Relaxed structures from a DFT study of Al(CH3)3 adsorbed on Al-terminated θ-CuAl2(001) precovered with 1.6 hfac per nm²

They can include metastable forms and reference structures, such as a clean host or a free molecule. Learned potentials proposed many of the starting structures, and made any amorphous part.

A slab (Al80C15Cu30F18H3O6), relaxed in rev-vdW-DF2 with the first 60 atoms held:
152
Lattice="13.5152 0 0 0 13.5152 0 0 0 25" pbc="T T F"
Al 2.275 0.068 6
Al 5.474 0.428 6
Al 13.447 2.275 6
Al 3.131 2.635 6
Al 7.681 2.771 6
Al 10.88 3.131 6
Al 5.338 4.978 6
Al 8.537 5.338 6
Al 13.087 5.474 6
Al 2.771 5.834 6
Al 10.744 7.681 6
Al 0.428 8.041 6
Al 4.978 8.177 6
Al 8.177 8.537 6
Al 2.635 10.384 6
Al 5.834 10.744 6
Al 10.384 10.88 6
Al 0.068 11.24 6
Al 8.041 13.087 6
Al 11.24 13.447 6
Cu 0 0 7.218
Cu 9.461 1.352 7.218
Cu 5.406 2.703 7.218
Cu 1.352 4.055 7.218
Cu 10.812 5.406 7.218
Cu 6.758 6.758 7.218
Cu 2.703 8.109 7.218
Cu 12.164 9.461 7.218
Cu 8.109 10.812 7.218
Cu 4.055 12.164 7.218
Al 3.987 0.924 8.435
Al 7.186 1.284 8.435
Al 11.736 1.419 8.435
Al 1.419 1.779 8.435
Al 9.393 3.627 8.435
Al 12.591 3.987 8.435
Al 3.627 4.122 8.435
Al 6.826 4.482 8.435
Al 1.284 6.33 8.435
Al 4.482 6.69 8.435
Al 9.033 6.826 8.435
Al 12.232 7.186 8.435
Al 6.69 9.033 8.435
Al 9.889 9.393 8.435
Al 0.924 9.529 8.435
Al 4.122 9.889 8.435
Al 12.096 11.736 8.435
Al 1.779 12.096 8.435
Al 6.33 12.232 8.435
Al 9.529 12.591 8.435
Cu 0 0 9.653
Cu 9.461 1.352 9.653
Cu 5.406 2.703 9.653
Cu 1.352 4.055 9.653
Cu 10.812 5.406 9.653
Cu 6.758 6.758 9.653
Cu 2.703 8.109 9.653
Cu 12.164 9.461 9.653
Cu 8.109 10.812 9.653
Cu 4.055 12.164 9.653
Al 5.457 0.436 10.811
Al 3.1 2.666 10.829
Al 7.663 2.811 10.768
Al 10.899 3.131 10.814
Al 5.272 5.003 10.797
Al 8.528 5.34 10.849
Al 0.41 8.021 10.849
Al 4.965 8.194 10.79
Al 8.257 8.504 10.809
Al 2.578 10.413 10.77
Al 5.825 10.757 10.849
Al 10.441 11.004 10.806
Al 0.031 11.262 10.847
Al 7.999 13.131 10.752
Al 2.256 0.067 10.877
Al 13.456 2.261 10.863
Al 13.096 5.449 10.876
Al 2.741 5.835 10.931
Al 10.808 7.645 10.918
Al 11.272 0.083 11.017
Cu 13.509 13.491 12.029
Cu 9.461 1.462 12.148
Cu 5.325 2.675 12.07
Cu 10.813 5.389 12.105
Cu 6.724 6.781 12.142
Cu 2.667 8.111 12.127
Cu 12.158 9.462 12.139
Cu 1.37 4.043 12.173
Cu 8.152 10.853 12.175
Cu 4.052 12.185 12.167
Al 6.589 9.152 13.018
Al 9.861 9.283 12.992
Al 3.885 0.923 13.066
Al 9.117 3.731 13.148
Al 12.444 3.772 13.074
Al 1.003 9.703 13.06
Al 6.423 12.512 13.065
Al 9.443 12.736 13.093
Al 7.237 1.565 13.229
Al 6.367 4.541 13.243
Al 1.169 6.361 13.183
Al 3.993 9.984 13.152
Al 1.373 1.751 13.284
Al 8.858 6.519 13.31
Al 12.197 7.186 13.391
Al 4.606 7.327 13.389
Al 12.404 11.585 13.396
Al 1.754 12.307 13.484
Al 3.507 3.603 13.588
Al 12.217 1.279 13.909
O 10.807 12.266 14.189
O 4.811 4.763 14.329
O 9.609 7.902 14.303
O 9.023 5.158 14.611
O 0.427 1.149 14.769
C 4.382 6.016 14.966
C 10.867 7.53 15.018
C 11.639 13.193 15.051
C 0.745 13.276 15.112
O 2.585 3.583 15.169
C 12.973 12.452 15.179
F 10.942 9.887 15.37
C 2.993 5.923 15.518
C 9.923 5.268 15.642
C 2.297 4.761 15.695
F 6.635 6.292 15.741
F 9.926 2.927 15.809
C 10.757 6.301 15.829
F 13.499 4.195 15.908
H 2.637 6.816 16.033
C 11.168 8.677 15.971
H 12.995 11.729 16.008
F 9.549 0.198 16.068
C 5.327 6.276 16.141
F 2.673 0.507 16.299
C 10.851 13.359 16.33
F 12.464 8.654 16.369
C 1.52 13.304 16.412
C 9.858 4.083 16.56
C 1.052 4.727 16.574
H 11.438 6.239 16.68
F 5.062 7.484 16.698
F 1.874 12.033 16.768
F 0.676 5.96 16.997
F 11.395 0.81 17.102
F 5.242 5.343 17.115
F 10.405 8.679 17.09
F 10.781 12.231 17.085
F 8.68 4.024 17.225
F 0.834 0.317 17.454
F 10.853 4.049 17.457
F 1.261 3.959 17.658

A slab (Al80C15Cu30F18H3O6), relaxed in rev-vdW-DF2 with the first 60 atoms held:
152
Lattice="13.5152 0 0 0 13.5152 0 0 0 25" pbc="T T F"
Al 2.275 0.068 6
Al 5.474 0.428 6
Al 13.447 2.275 6
Al 3.131 2.635 6
Al 7.681 2.771 6
Al 10.88 3.131 6
Al 5.338 4.978 6
Al 8.537 5.338 6
Al 13.087 5.474 6
Al 2.771 5.834 6
Al 10.744 7.681 6
Al 0.428 8.041 6
Al 4.978 8.177 6
Al 8.177 8.537 6
Al 2.635 10.384 6
Al 5.834 10.744 6
Al 10.384 10.88 6
Al 0.068 11.24 6
Al 8.041 13.087 6
Al 11.24 13.447 6
Cu 0 0 7.218
Cu 9.461 1.352 7.218
Cu 5.406 2.703 7.218
Cu 1.352 4.055 7.218
Cu 10.812 5.406 7.218
Cu 6.758 6.758 7.218
Cu 2.703 8.109 7.218
Cu 12.164 9.461 7.218
Cu 8.109 10.812 7.218
Cu 4.055 12.164 7.218
Al 3.987 0.924 8.435
Al 7.186 1.284 8.435
Al 11.736 1.419 8.435
Al 1.419 1.779 8.435
Al 9.393 3.627 8.435
Al 12.591 3.987 8.435
Al 3.627 4.122 8.435
Al 6.826 4.482 8.435
Al 1.284 6.33 8.435
Al 4.482 6.69 8.435
Al 9.033 6.826 8.435
Al 12.232 7.186 8.435
Al 6.69 9.033 8.435
Al 9.889 9.393 8.435
Al 0.924 9.529 8.435
Al 4.122 9.889 8.435
Al 12.096 11.736 8.435
Al 1.779 12.096 8.435
Al 6.33 12.232 8.435
Al 9.529 12.591 8.435
Cu 0 0 9.653
Cu 9.461 1.352 9.653
Cu 5.406 2.703 9.653
Cu 1.352 4.055 9.653
Cu 10.812 5.406 9.653
Cu 6.758 6.758 9.653
Cu 2.703 8.109 9.653
Cu 12.164 9.461 9.653
Cu 8.109 10.812 9.653
Cu 4.055 12.164 9.653
Al 8.248 8.486 10.732
Al 2.311 0.169 10.809
Al 13.336 2.351 10.779
Al 7.688 2.797 10.795
Al 13.072 5.46 10.844
Al 0.418 8.005 10.786
Al 5.796 10.637 10.829
Al 10.383 10.847 10.842
Al 0.108 11.231 10.783
Al 7.987 13.088 10.765
Al 11.216 13.387 10.753
Al 5.42 0.443 10.89
Al 3.167 2.742 10.927
Al 5.335 4.966 10.878
Al 8.562 5.324 10.861
Al 2.781 5.844 10.89
Al 10.802 7.647 10.896
Al 2.676 10.361 10.898
Al 10.762 3.173 10.981
Al 4.952 8.071 10.953
Cu 10.842 5.396 12.026
Cu 13.509 0.09 12.129
Cu 9.442 1.343 12.095
Cu 1.333 4.101 12.133
Cu 6.788 6.691 12.119
Cu 8.105 10.76 12.122
Cu 5.391 2.675 12.155
Cu 2.726 8.117 12.169
Cu 12.152 9.428 12.16
Cu 4.052 12.156 12.19
Al 1.499 1.82 12.982
Al 1.675 12.053 13.018
Al 6.429 12.271 13.011
Al 7.237 1.26 13.09
Al 11.652 1.356 13.062
Al 6.962 4.346 13.098
Al 1.092 6.48 13.087
Al 6.771 8.945 13.055
Al 9.847 9.294 13.073
Al 0.877 9.545 13.107
Al 12.08 11.759 13.093
Al 9.547 12.593 13.086
Al 9.031 6.816 13.226
Al 3.616 4.17 13.39
Al 12.746 4.342 13.434
Al 4.545 6.635 13.401
Al 4.285 0.742 13.486
Al 11.976 7.163 13.515
Al 3.91 10.023 13.451
Al 9.488 4.101 13.847
O 12.044 2.725 14.175
O 2.807 1.603 14.306
O 5.399 9.192 14.305
O 9.586 5.831 14.709
O 5.192 0.581 15.037
C 3.217 2.859 15.001
C 11.072 3.529 15.012
C 4.992 7.942 15.009
O 2.987 10.19 14.991
C 10.962 6.148 15.11
C 11.792 4.867 15.189
F 0.865 3.027 15.407
F 7.36 7.797 15.377
F 7.657 1.616 15.733
C 5.299 1.678 15.806
C 4.461 2.732 15.798
C 3.762 8.082 15.826
C 2.905 9.121 15.801
F 0.539 9.192 15.806
F 10.515 1.416 15.958
C 2.099 3.218 15.97
H 12.484 4.885 16.045
C 6.13 7.575 15.958
C 10.857 2.712 16.265
F 2.18 4.526 16.335
F 6.074 6.264 16.298
F 10.193 8.072 16.294
C 10.873 6.894 16.425
H 4.681 3.578 16.451
H 3.563 7.257 16.512
C 6.571 1.682 16.611
C 1.655 9.142 16.642
F 12.12 7.2 16.875
F 9.854 3.235 17.004
F 2.094 2.486 17.106
F 11.95 2.627 17.065
F 6.146 8.287 17.104
F 6.684 0.607 17.41
F 6.741 2.789 17.35
F 10.251 6.198 17.407
F 1.51 8.055 17.417
F 1.578 10.238 17.42

A slab (Al80C15Cu30F18H3O6), relaxed in rev-vdW-DF2 with the first 60 atoms held:
152
Lattice="13.5152 0 0 0 13.5152 0 0 0 25" pbc="T T F"
Al 2.275 0.068 6
Al 5.474 0.428 6
Al 13.447 2.275 6
Al 3.131 2.635 6
Al 7.681 2.771 6
Al 10.88 3.131 6
Al 5.338 4.978 6
Al 8.537 5.338 6
Al 13.087 5.474 6
Al 2.771 5.834 6
Al 10.744 7.681 6
Al 0.428 8.041 6
Al 4.978 8.177 6
Al 8.177 8.537 6
Al 2.635 10.384 6
Al 5.834 10.744 6
Al 10.384 10.88 6
Al 0.068 11.24 6
Al 8.041 13.087 6
Al 11.24 13.447 6
Cu 0 0 7.218
Cu 9.461 1.352 7.218
Cu 5.406 2.703 7.218
Cu 1.352 4.055 7.218
Cu 10.812 5.406 7.218
Cu 6.758 6.758 7.218
Cu 2.703 8.109 7.218
Cu 12.164 9.461 7.218
Cu 8.109 10.812 7.218
Cu 4.055 12.164 7.218
Al 3.987 0.924 8.435
Al 7.186 1.284 8.435
Al 11.736 1.419 8.435
Al 1.419 1.779 8.435
Al 9.393 3.627 8.435
Al 12.591 3.987 8.435
Al 3.627 4.122 8.435
Al 6.826 4.482 8.435
Al 1.284 6.33 8.435
Al 4.482 6.69 8.435
Al 9.033 6.826 8.435
Al 12.232 7.186 8.435
Al 6.69 9.033 8.435
Al 9.889 9.393 8.435
Al 0.924 9.529 8.435
Al 4.122 9.889 8.435
Al 12.096 11.736 8.435
Al 1.779 12.096 8.435
Al 6.33 12.232 8.435
Al 9.529 12.591 8.435
Cu 0 0 9.653
Cu 9.461 1.352 9.653
Cu 5.406 2.703 9.653
Cu 1.352 4.055 9.653
Cu 10.812 5.406 9.653
Cu 6.758 6.758 9.653
Cu 2.703 8.109 9.653
Cu 12.164 9.461 9.653
Cu 8.109 10.812 9.653
Cu 4.055 12.164 9.653
Al 5.536 0.404 10.734
Al 8.502 5.284 10.748
Al 8.23 8.498 10.743
Al 2.557 10.405 10.729
Al 2.299 0.122 10.846
Al 13.405 2.308 10.762
Al 7.662 2.752 10.82
Al 10.859 3.135 10.844
Al 2.768 5.829 10.794
Al 10.785 7.652 10.816
Al 4.989 8.219 10.835
Al 10.398 10.922 10.828
Al 0.008 11.235 10.849
Al 3.144 2.664 10.905
Al 5.32 4.949 10.882
Al 13.088 5.492 10.86
Al 0.414 8.005 10.904
Al 5.829 10.774 10.901
Al 8.08 13.06 10.905
Al 11.24 13.469 10.861
Cu 5.394 2.708 12.094
Cu 1.377 4.082 12.114
Cu 10.772 5.39 12.09
Cu 2.725 8.096 12.059
Cu 8.076 10.809 12.095
Cu 4.035 12.17 12.106
Cu 0.015 0.018 12.167
Cu 9.47 1.318 12.202
Cu 6.643 6.718 12.165
Cu 12.154 9.387 12.215
Al 7.112 1.157 13.04
Al 9.163 3.678 13.013
Al 4.308 6.512 13.046
Al 6.715 8.991 13.047
Al 9.751 9.313 13.017
Al 1.694 11.881 13.007
Al 11.83 1.68 13.067
Al 1.409 1.802 13.081
Al 8.861 6.69 13.099
Al 3.956 9.933 13.099
Al 11.926 11.802 13.08
Al 4.246 0.831 13.154
Al 0.94 9.373 13.247
Al 12.676 4.212 13.258
Al 3.557 4.036 13.426
Al 6.654 4.475 13.395
Al 1.273 6.337 13.385
Al 6.279 12.182 13.373
Al 9.399 12.569 13.412
Al 11.442 7.308 13.523
O 2.868 1.456 14.269
O 5.431 9.648 14.275
O 13.345 5.581 14.454
O 1.137 7.941 14.538
C 3.326 2.704 15.011
O 5.904 4.23 15.033
C 6.014 10.868 14.966
O 8.638 12.295 15.043
C 12.353 6.408 15.188
F 0.962 2.838 15.429
F 11.037 4.39 15.358
F 3.729 11.393 15.501
C 7.253 10.453 15.688
C 8.393 11.185 15.725
F 7.912 2.281 15.838
C 4.571 2.381 15.765
C 5.694 3.14 15.757
C 0.583 8.027 15.798
F 10.616 10.325 15.84
C 2.213 2.975 16.016
C 11.501 5.48 16.049
C 4.997 11.286 16.02
C 12.998 7.352 16.127
H 7.179 9.584 16.348
F 1.233 10.246 16.298
H 4.535 1.533 16.454
F 2.29 4.234 16.495
F 10.423 6.139 16.535
F 5.325 12.504 16.519
C 6.883 2.744 16.629
C 9.55 10.738 16.613
C 1.313 8.949 16.732
F 2.631 8.639 16.79
F 2.193 2.135 17.077
F 12.176 4.967 17.107
H 12.574 7.48 17.123
F 4.894 10.436 17.068
F 7.367 3.803 17.309
F 9.24 9.703 17.419
F 10.002 11.749 17.379
F 6.6 1.768 17.51
F 0.812 8.913 17.98

A slab (Al81C18Cu30F18H12O6), relaxed in rev-vdW-DF2 with the first 60 atoms held:
165
Lattice="13.5152 0 0 0 13.5152 0 0 0 27.5" pbc="T T F"
Al 2.275 0.068 6
Al 5.474 0.428 6
Al 13.447 2.275 6
Al 3.131 2.635 6
Al 7.681 2.771 6
Al 10.88 3.131 6
Al 5.338 4.978 6
Al 8.537 5.338 6
Al 13.087 5.474 6
Al 2.771 5.834 6
Al 10.744 7.681 6
Al 0.428 8.041 6
Al 4.978 8.177 6
Al 8.177 8.537 6
Al 2.635 10.384 6
Al 5.834 10.744 6
Al 10.384 10.88 6
Al 0.068 11.24 6
Al 8.041 13.087 6
Al 11.24 13.447 6
Cu 0 0 7.218
Cu 9.461 1.352 7.218
Cu 5.406 2.703 7.218
Cu 1.352 4.055 7.218
Cu 10.812 5.406 7.218
Cu 6.758 6.758 7.218
Cu 2.703 8.109 7.218
Cu 12.164 9.461 7.218
Cu 8.109 10.812 7.218
Cu 4.055 12.164 7.218
Al 3.987 0.924 8.435
Al 7.186 1.284 8.435
Al 11.736 1.419 8.435
Al 1.419 1.779 8.435
Al 9.393 3.627 8.435
Al 12.591 3.987 8.435
Al 3.627 4.122 8.435
Al 6.826 4.482 8.435
Al 1.284 6.33 8.435
Al 4.482 6.69 8.435
Al 9.033 6.826 8.435
Al 12.232 7.186 8.435
Al 6.69 9.033 8.435
Al 9.889 9.393 8.435
Al 0.924 9.529 8.435
Al 4.122 9.889 8.435
Al 12.096 11.736 8.435
Al 1.779 12.096 8.435
Al 6.33 12.232 8.435
Al 9.529 12.591 8.435
Cu 0 0 9.653
Cu 9.461 1.352 9.653
Cu 5.406 2.703 9.653
Cu 1.352 4.055 9.653
Cu 10.812 5.406 9.653
Cu 6.758 6.758 9.653
Cu 2.703 8.109 9.653
Cu 12.164 9.461 9.653
Cu 8.109 10.812 9.653
Cu 4.055 12.164 9.653
Al 8.511 5.272 10.729
Al 11.228 13.4 10.747
Al 2.271 0.051 10.841
Al 5.467 0.4 10.847
Al 3.114 2.591 10.829
Al 5.303 4.945 10.823
Al 13.107 5.516 10.819
Al 2.771 5.824 10.835
Al 10.622 7.727 10.792
Al 4.973 8.17 10.803
Al 2.658 10.369 10.841
Al 5.858 10.711 10.844
Al 10.37 10.852 10.835
Al 0.103 11.206 10.8
Al 13.415 2.255 10.912
Al 7.684 2.74 10.863
Al 10.869 3.128 10.925
Al 0.444 8.058 10.887
Al 8.053 13.056 10.854
Al 8.052 8.547 11.005
Cu 8.145 10.783 12.015
Cu 10.797 5.449 12.111
Cu 6.661 6.758 12.141
Cu 2.685 8.112 12.079
Cu 12.142 9.407 12.12
Cu 4.101 12.08 12.14
Cu 13.493 13.474 12.112
Cu 9.488 1.323 12.15
Cu 5.393 2.631 12.232
Cu 1.313 4.028 12.184
Al 7.212 1.109 13.028
Al 6.945 4.484 13.044
Al 12.316 7.127 13.004
Al 12.005 11.675 13.046
Al 12.518 3.887 13.069
Al 4.384 6.483 13.085
Al 8.902 6.629 13.113
Al 4.323 9.699 13.058
Al 1.752 11.932 13.059
Al 3.903 0.737 13.229
Al 1.404 1.692 13.233
Al 6.374 12.163 13.223
Al 9.423 3.637 13.337
Al 3.504 3.795 13.322
Al 1.597 6.197 13.314
Al 0.884 9.488 13.333
Al 11.516 0.756 13.387
Al 10 9.62 13.351
Al 9.284 12.518 13.475
Al 6.822 9.462 13.869
O 9.337 8.039 14.172
O 0.201 6.939 14.301
O 2.945 6.412 14.63
O 6.936 11.194 14.736
O 10.296 3.374 14.843
Al 5.22 2.399 14.857
C 11.693 3.216 14.901
O 0.843 1.656 14.994
C 0.544 8.216 14.986
C 8.412 8.879 15.028
C 9.156 10.213 15.147
C 8.328 11.501 15.094
H 4.461 13.008 15.161
C 11.978 1.761 15.305
C 4.348 0.552 15.449
H 2.515 3.859 15.379
F 11.707 8.249 15.364
C 13.26 1.261 15.549
C 3.585 3.614 15.509
C 2.841 7.366 15.606
F 5.177 7.158 15.811
C 1.786 8.177 15.777
H 3.339 0.677 15.871
H 7.614 2.535 15.947
F 11.721 5.401 15.865
C 12.915 8.539 15.936
H 11.196 1.362 15.968
C 12.171 4.136 16.038
H 4.066 4.495 15.95
H 9.885 10.237 15.972
C 6.623 2.981 16.115
H 6.749 4.076 16.104
F 0.024 4.198 16.098
F 7.896 6.79 16.053
F 0.828 12.713 16.081
H 5.073 0.628 16.286
H 3.522 2.835 16.293
C 8.248 8.094 16.31
F 12.909 9.859 16.256
F 7.529 13.378 16.334
C 8.286 12.24 16.412
C 4.03 7.402 16.525
C 13.468 0.125 16.56
H 1.842 8.905 16.59
F 9.542 12.628 16.776
F 12.33 13.001 16.881
H 6.302 2.701 17.135
F 12.949 7.852 17.1
F 9.375 8.03 17.066
F 7.279 8.636 17.082
F 4.172 8.582 17.152
F 11.748 3.731 17.26
F 7.78 11.519 17.442
F 3.975 6.434 17.479
F 0.492 0.63 17.695

A slab (Al81C18Cu30F18H12O6), relaxed in rev-vdW-DF2 with the first 60 atoms held:
165
Lattice="13.5152 0 0 0 13.5152 0 0 0 27.5" pbc="T T F"
Al 2.275 0.068 6
Al 5.474 0.428 6
Al 13.447 2.275 6
Al 3.131 2.635 6
Al 7.681 2.771 6
Al 10.88 3.131 6
Al 5.338 4.978 6
Al 8.537 5.338 6
Al 13.087 5.474 6
Al 2.771 5.834 6
Al 10.744 7.681 6
Al 0.428 8.041 6
Al 4.978 8.177 6
Al 8.177 8.537 6
Al 2.635 10.384 6
Al 5.834 10.744 6
Al 10.384 10.88 6
Al 0.068 11.24 6
Al 8.041 13.087 6
Al 11.24 13.447 6
Cu 0 0 7.218
Cu 9.461 1.352 7.218
Cu 5.406 2.703 7.218
Cu 1.352 4.055 7.218
Cu 10.812 5.406 7.218
Cu 6.758 6.758 7.218
Cu 2.703 8.109 7.218
Cu 12.164 9.461 7.218
Cu 8.109 10.812 7.218
Cu 4.055 12.164 7.218
Al 3.987 0.924 8.435
Al 7.186 1.284 8.435
Al 11.736 1.419 8.435
Al 1.419 1.779 8.435
Al 9.393 3.627 8.435
Al 12.591 3.987 8.435
Al 3.627 4.122 8.435
Al 6.826 4.482 8.435
Al 1.284 6.33 8.435
Al 4.482 6.69 8.435
Al 9.033 6.826 8.435
Al 12.232 7.186 8.435
Al 6.69 9.033 8.435
Al 9.889 9.393 8.435
Al 0.924 9.529 8.435
Al 4.122 9.889 8.435
Al 12.096 11.736 8.435
Al 1.779 12.096 8.435
Al 6.33 12.232 8.435
Al 9.529 12.591 8.435
Cu 0 0 9.653
Cu 9.461 1.352 9.653
Cu 5.406 2.703 9.653
Cu 1.352 4.055 9.653
Cu 10.812 5.406 9.653
Cu 6.758 6.758 9.653
Cu 2.703 8.109 9.653
Cu 12.164 9.461 9.653
Cu 8.109 10.812 9.653
Cu 4.055 12.164 9.653
Al 7.708 2.848 10.689
Al 2.28 0.094 10.787
Al 13.495 2.286 10.844
Al 3.13 2.615 10.774
Al 10.922 3.127 10.807
Al 10.695 7.681 10.8
Al 0.402 8.042 10.805
Al 4.97 8.194 10.781
Al 8.206 8.533 10.763
Al 2.635 10.409 10.811
Al 7.983 13.109 10.809
Al 11.267 13.392 10.833
Al 5.49 0.467 10.899
Al 5.355 4.993 10.857
Al 8.52 5.39 10.905
Al 13.082 5.459 10.855
Al 2.83 5.847 10.897
Al 5.834 10.743 10.855
Al 10.37 10.844 10.882
Al 0.054 11.228 10.869
Cu 6.697 6.79 12.035
Cu 9.517 1.276 12.134
Cu 5.481 2.725 12.073
Cu 12.093 9.463 12.089
Cu 8.121 10.861 12.136
Cu 4.124 12.288 12.084
Cu 1.39 4.11 12.219
Cu 10.759 5.387 12.194
Cu 2.73 8.193 12.192
Cu 0.017 13.501 12.187
Al 11.87 1.682 12.965
Al 9.194 3.582 12.953
Al 1.137 6.483 13.002
Al 1.913 12.075 13.035
Al 9.71 12.534 12.999
Al 7.289 1.462 13.086
Al 1.643 1.755 13.061
Al 3.766 4.113 13.085
Al 12.131 7.243 13.097
Al 6.909 8.972 13.111
Al 0.888 9.57 13.196
Al 4.279 10.077 13.204
Al 8.881 6.767 13.326
Al 6.336 12.109 13.268
Al 4.141 1.039 13.393
Al 6.669 4.669 13.372
Al 9.811 9.35 13.356
Al 12.522 11.589 13.431
Al 12.664 4.303 13.471
Al 4.725 7.456 13.463
O 6.617 0.15 14.297
O 10.896 11.835 14.338
O 5.006 4.86 14.372
O 5.448 11.124 14.619
O 7.783 5.651 14.663
O 13.371 10.504 14.762
C 5.409 0.595 15.044
C 10.334 10.623 15
C 4.814 6.138 15.094
F 2.49 5.553 15.286
F 6.733 2.572 15.396
F 8.466 12.081 15.376
Al 12.23 2.55 15.508
H 13.414 5.383 15.534
C 12.555 4.701 15.628
H 11.634 5.298 15.708
C 12.636 9.824 15.696
C 4.838 11.734 15.677
C 7.257 6.24 15.78
C 11.3 9.862 15.812
H 9.679 2.983 15.895
F 0.874 8.257 15.935
F 3.318 9.942 15.88
C 9.251 11.114 15.95
C 4.786 13.059 15.876
C 5.869 1.682 16.005
H 1.278 2.154 15.952
C 3.603 5.97 15.994
C 5.952 6.487 15.985
H 0.381 0.622 16.07
H 10.074 1.274 16.18
C 0.328 1.702 16.284
C 10.443 2.305 16.311
F 9.415 7.092 16.306
F 8.433 10.103 16.33
F 4.823 2.388 16.481
H 12.729 4.28 16.642
F 3.283 7.128 16.602
C 13.49 9.021 16.637
H 10.854 9.252 16.601
C 4.185 10.745 16.597
H 4.229 13.415 16.744
C 8.295 6.502 16.842
H 5.692 6.99 16.918
F 3.771 5.035 16.961
F 6.558 1.21 17.074
F 9.736 11.681 17.085
F 5.088 9.901 17.158
H 0.292 1.811 17.384
H 10.49 2.5 17.397
F 8.724 5.341 17.402
F 12.771 8.18 17.41
F 0.708 9.812 17.457
F 3.478 11.319 17.583
F 7.853 7.301 17.83

A slab (Al81C18Cu30F18H12O6), relaxed in rev-vdW-DF2 with the first 60 atoms held:
165
Lattice="13.5152 0 0 0 13.5152 0 0 0 27.5" pbc="T T F"
Al 2.275 0.068 6
Al 5.474 0.428 6
Al 13.447 2.275 6
Al 3.131 2.635 6
Al 7.681 2.771 6
Al 10.88 3.131 6
Al 5.338 4.978 6
Al 8.537 5.338 6
Al 13.087 5.474 6
Al 2.771 5.834 6
Al 10.744 7.681 6
Al 0.428 8.041 6
Al 4.978 8.177 6
Al 8.177 8.537 6
Al 2.635 10.384 6
Al 5.834 10.744 6
Al 10.384 10.88 6
Al 0.068 11.24 6
Al 8.041 13.087 6
Al 11.24 13.447 6
Cu 0 0 7.218
Cu 9.461 1.352 7.218
Cu 5.406 2.703 7.218
Cu 1.352 4.055 7.218
Cu 10.812 5.406 7.218
Cu 6.758 6.758 7.218
Cu 2.703 8.109 7.218
Cu 12.164 9.461 7.218
Cu 8.109 10.812 7.218
Cu 4.055 12.164 7.218
Al 3.987 0.924 8.435
Al 7.186 1.284 8.435
Al 11.736 1.419 8.435
Al 1.419 1.779 8.435
Al 9.393 3.627 8.435
Al 12.591 3.987 8.435
Al 3.627 4.122 8.435
Al 6.826 4.482 8.435
Al 1.284 6.33 8.435
Al 4.482 6.69 8.435
Al 9.033 6.826 8.435
Al 12.232 7.186 8.435
Al 6.69 9.033 8.435
Al 9.889 9.393 8.435
Al 0.924 9.529 8.435
Al 4.122 9.889 8.435
Al 12.096 11.736 8.435
Al 1.779 12.096 8.435
Al 6.33 12.232 8.435
Al 9.529 12.591 8.435
Cu 0 0 9.653
Cu 9.461 1.352 9.653
Cu 5.406 2.703 9.653
Cu 1.352 4.055 9.653
Cu 10.812 5.406 9.653
Cu 6.758 6.758 9.653
Cu 2.703 8.109 9.653
Cu 12.164 9.461 9.653
Cu 8.109 10.812 9.653
Cu 4.055 12.164 9.653
Al 10.692 7.692 10.727
Al 7.667 2.82 10.773
Al 10.951 3.102 10.811
Al 5.301 4.995 10.814
Al 13.127 5.597 10.771
Al 2.755 5.859 10.831
Al 8.158 8.506 10.81
Al 5.805 10.709 10.761
Al 10.378 10.901 10.788
Al 0.083 11.232 10.79
Al 2.258 0.061 10.911
Al 13.499 2.255 10.898
Al 3.098 2.611 10.852
Al 8.53 5.374 10.855
Al 4.958 8.136 10.905
Al 2.627 10.375 10.868
Al 7.937 13.091 10.878
Al 11.24 13.461 10.857
Al 5.383 0.431 10.994
Al 0.462 8.157 10.99
Cu 2.69 8.101 12.025
Cu 9.438 1.312 12.129
Cu 1.315 4.113 12.105
Cu 10.808 5.407 12.147
Cu 12.136 9.466 12.093
Cu 8.094 10.757 12.088
Cu 13.467 0.032 12.15
Cu 5.353 2.718 12.162
Cu 6.724 6.694 12.229
Cu 4.007 12.155 12.181
Al 9.174 3.641 12.904
Al 12.562 3.951 12.969
Al 3.625 4.294 13.042
Al 9.835 9.193 13.03
Al 7.151 1.31 13.107
Al 12.06 7.271 13.097
Al 6.62 9.007 13.058
Al 12.041 11.694 13.059
Al 1.601 11.939 13.093
Al 9.526 12.464 13.074
Al 3.831 0.964 13.341
Al 4.094 9.876 13.257
Al 6.18 11.705 13.33
Al 11.522 1.151 13.427
Al 1.32 1.865 13.362
Al 6.508 4.514 13.397
Al 1.559 6.222 13.391
Al 8.967 6.642 13.414
Al 4.396 6.912 13.488
Al 1.372 9.437 13.848
O 13.473 6.916 14.171
O 12.315 2.654 14.284
O 6.88 0.596 14.686
O 3.103 9.318 14.734
O 11.318 0.258 14.969
C 0.042 2.255 15.017
C 0.784 7.862 15.013
O 3.99 0.782 15.102
C 3.406 7.932 15.107
F 9.031 12.405 15.099
C 6.625 12.767 15.057
C 2.112 7.117 15.175
Al 8.398 4.484 15.295
F 0.174 4.621 15.336
H 5.35 4.605 15.329
C 6.351 4.252 15.643
H 8.174 7.383 15.572
C 8.809 6.492 15.713
C 7.812 12.262 15.848
C 12.329 0.222 15.854
C 13.372 1.069 15.884
H 6.246 3.179 15.872
C 0.402 3.411 15.943
H 9.852 6.811 15.859
C 5.432 12.55 15.917
C 4.29 13.264 15.891
H 2.121 6.405 16.014
F 12.202 8.462 15.973
F 7.744 10.952 16.15
F 12.279 11.384 16.067
F 2.086 12.41 16.061
H 9.174 2.246 16.301
F 1.709 3.37 16.293
C 13.496 8.092 16.271
F 5.32 8.714 16.303
H 10.473 3.453 16.44
C 4.16 7.993 16.416
C 9.384 3.306 16.515
H 0.629 0.921 16.637
H 6.474 4.81 16.592
H 5.476 11.707 16.608
H 8.494 6.142 16.722
F 4.522 6.733 16.811
C 12.218 12.561 16.79
C 3.154 12.869 16.806
F 0.526 9.079 17.011
F 8.063 12.942 16.973
F 13.196 3.453 17.089
F 13.386 6.996 17.07
F 3.467 8.543 17.439
F 11.027 12.541 17.432
F 2.69 0.415 17.518
H 9.089 3.504 17.559
F 3.464 11.894 17.677
F 13.192 12.512 17.713
